Relaxed structures: P63/mmc Co(10-10) on Fm-3m SrO(100)

4 cells of Co(10-10) on 3 of SrO(100), with [1-210] along [001]; the film is strained by +4.4% and −3.5% in the plane and −0.5% along its normal. The learned potential PET-MAD placed the film on the substrate, for up to three pairs of terminations. DFT then relaxed up to 6 Å on each side of the interface, with the rest of the substrate held and the rest of the film rigid, and the same atoms of each slab alone.

The interface (Co48O21Sr21), relaxed in r2SCAN+rVV10:
90
Lattice="3.6408 3.6408 0 -7.2816 3.6408 0 0 0 43.2" pbc="T T F"
Sr 0 0 6.952
O -1.821 1.816 7.023
Sr -3.641 3.641 6.952
Sr 0 3.641 6.952
O -5.462 5.457 7.023
O -1.821 5.457 7.023
O -0.001 0.001 9.503
Sr -1.82 1.822 9.502
Sr 1.821 1.822 9.502
O -3.642 3.642 9.503
O -0.001 3.642 9.503
Sr -1.82 5.463 9.502
Sr 0 0 12.084
O -1.82 1.82 12.084
O 1.82 1.82 12.084
Sr -3.641 3.641 12.084
Sr 0 3.641 12.084
O -1.82 5.461 12.084
O 0 0 14.658
Sr -1.82 1.82 14.658
Sr 1.82 1.82 14.658
O -3.641 3.641 14.658
O 0 3.641 14.658
Sr -1.82 5.461 14.658
Sr 0 0 17.232
O -1.82 1.82 17.232
O 1.82 1.82 17.232
Sr -3.641 3.641 17.232
Sr 0 3.641 17.232
O -1.82 5.461 17.232
Sr -1.814 1.814 19.776
Sr 1.815 1.825 19.774
O -3.639 3.639 19.83
O -0.038 3.679 19.787
Sr -1.82 5.461 19.776
O -3.602 7.243 19.784
O -1.815 1.814 22.164
O 1.818 1.823 22.157
Sr -0.046 0.046 22.369
Sr -3.641 3.639 22.377
Sr 0.048 3.592 22.372
O -1.823 5.462 22.68
Co -1.834 5.468 24.572
Co -0.992 0.983 25.138
Co 0.948 2.685 25.152
Co -3.664 3.655 25.314
Co -1.364 3.263 25.6
Co -5.964 4.042 25.599
Co 0.367 4.994 25.602
Co -4.047 5.956 25.599
Co -0.023 1.831 27.12
Co -4.634 2.684 27.143
Co 1.801 3.655 27.118
Co -2.692 4.624 27.143
Co -2.312 2.306 27.709
Co -5.015 5.002 27.708
Co -0.455 4.09 27.755
Co -3.228 6.857 27.758
Co -0.947 0.936 29.227
Co 0.902 2.73 29.226
Co -3.663 3.654 29.221
Co -1.842 5.473 29.245
Co -1.388 3.195 29.857
Co -5.938 4.112 29.857
Co 0.433 5.018 29.858
Co -4.118 5.93 29.858
Co -0.022 1.833 31.307
Co -4.573 2.743 31.307
Co 1.798 3.654 31.307
Co -2.753 4.564 31.307
Co -2.298 2.288 32.016
Co -0.477 4.109 32.016
Co -5.028 5.019 32.016
Co -3.208 6.839 32.016
Co -0.932 0.923 33.433
Co 0.888 2.743 33.433
Co -3.663 3.654 33.433
Co -1.843 5.474 33.433
Co -1.388 3.198 34.142
Co -5.939 4.109 34.142
Co 0.433 5.019 34.142
Co -4.118 5.929 34.142
Co -0.022 1.833 35.559
Co -4.573 2.743 35.559
Co 1.798 3.654 35.559
Co -2.753 4.564 35.559
Co -2.298 2.288 36.267
Co -0.477 4.109 36.267
Co -5.028 5.019 36.267
Co -3.208 6.839 36.267

The strained slab of P63/mmc Co(10-10) alone (Co48), relaxed in r2SCAN+rVV10:
48
Lattice="3.6408 3.6408 0 -7.2816 3.6408 0 0 0 25.6" pbc="T T F"
Co -0.931 0.926 7.268
Co 0.889 2.746 7.268
Co -3.662 3.657 7.268
Co -1.841 5.477 7.268
Co -1.386 3.201 7.82
Co -5.937 4.112 7.82
Co 0.434 5.022 7.82
Co -4.117 5.932 7.82
Co -0.021 1.836 9.293
Co -4.572 2.746 9.293
Co 1.799 3.657 9.293
Co -2.752 4.567 9.293
Co -2.296 2.291 9.93
Co -0.476 4.112 9.93
Co -5.027 5.022 9.93
Co -3.207 6.842 9.93
Co -0.931 0.926 11.417
Co 0.889 2.746 11.417
Co -3.662 3.657 11.417
Co -1.841 5.477 11.417
Co -1.386 3.201 12.061
Co -5.937 4.112 12.061
Co 0.434 5.022 12.061
Co -4.117 5.932 12.061
Co -0.021 1.836 13.509
Co -4.572 2.746 13.509
Co 1.799 3.657 13.509
Co -2.752 4.567 13.509
Co -2.296 2.291 14.217
Co -0.476 4.112 14.217
Co -5.027 5.022 14.217
Co -3.207 6.842 14.217
Co -0.931 0.926 15.634
Co 0.889 2.746 15.634
Co -3.662 3.657 15.634
Co -1.841 5.477 15.634
Co -1.386 3.201 16.343
Co -5.937 4.112 16.343
Co 0.434 5.022 16.343
Co -4.117 5.932 16.343
Co -0.021 1.836 17.76
Co -4.572 2.746 17.76
Co 1.799 3.657 17.76
Co -2.752 4.567 17.76
Co -2.296 2.291 18.469
Co -0.476 4.112 18.469
Co -5.027 5.022 18.469
Co -3.207 6.842 18.469
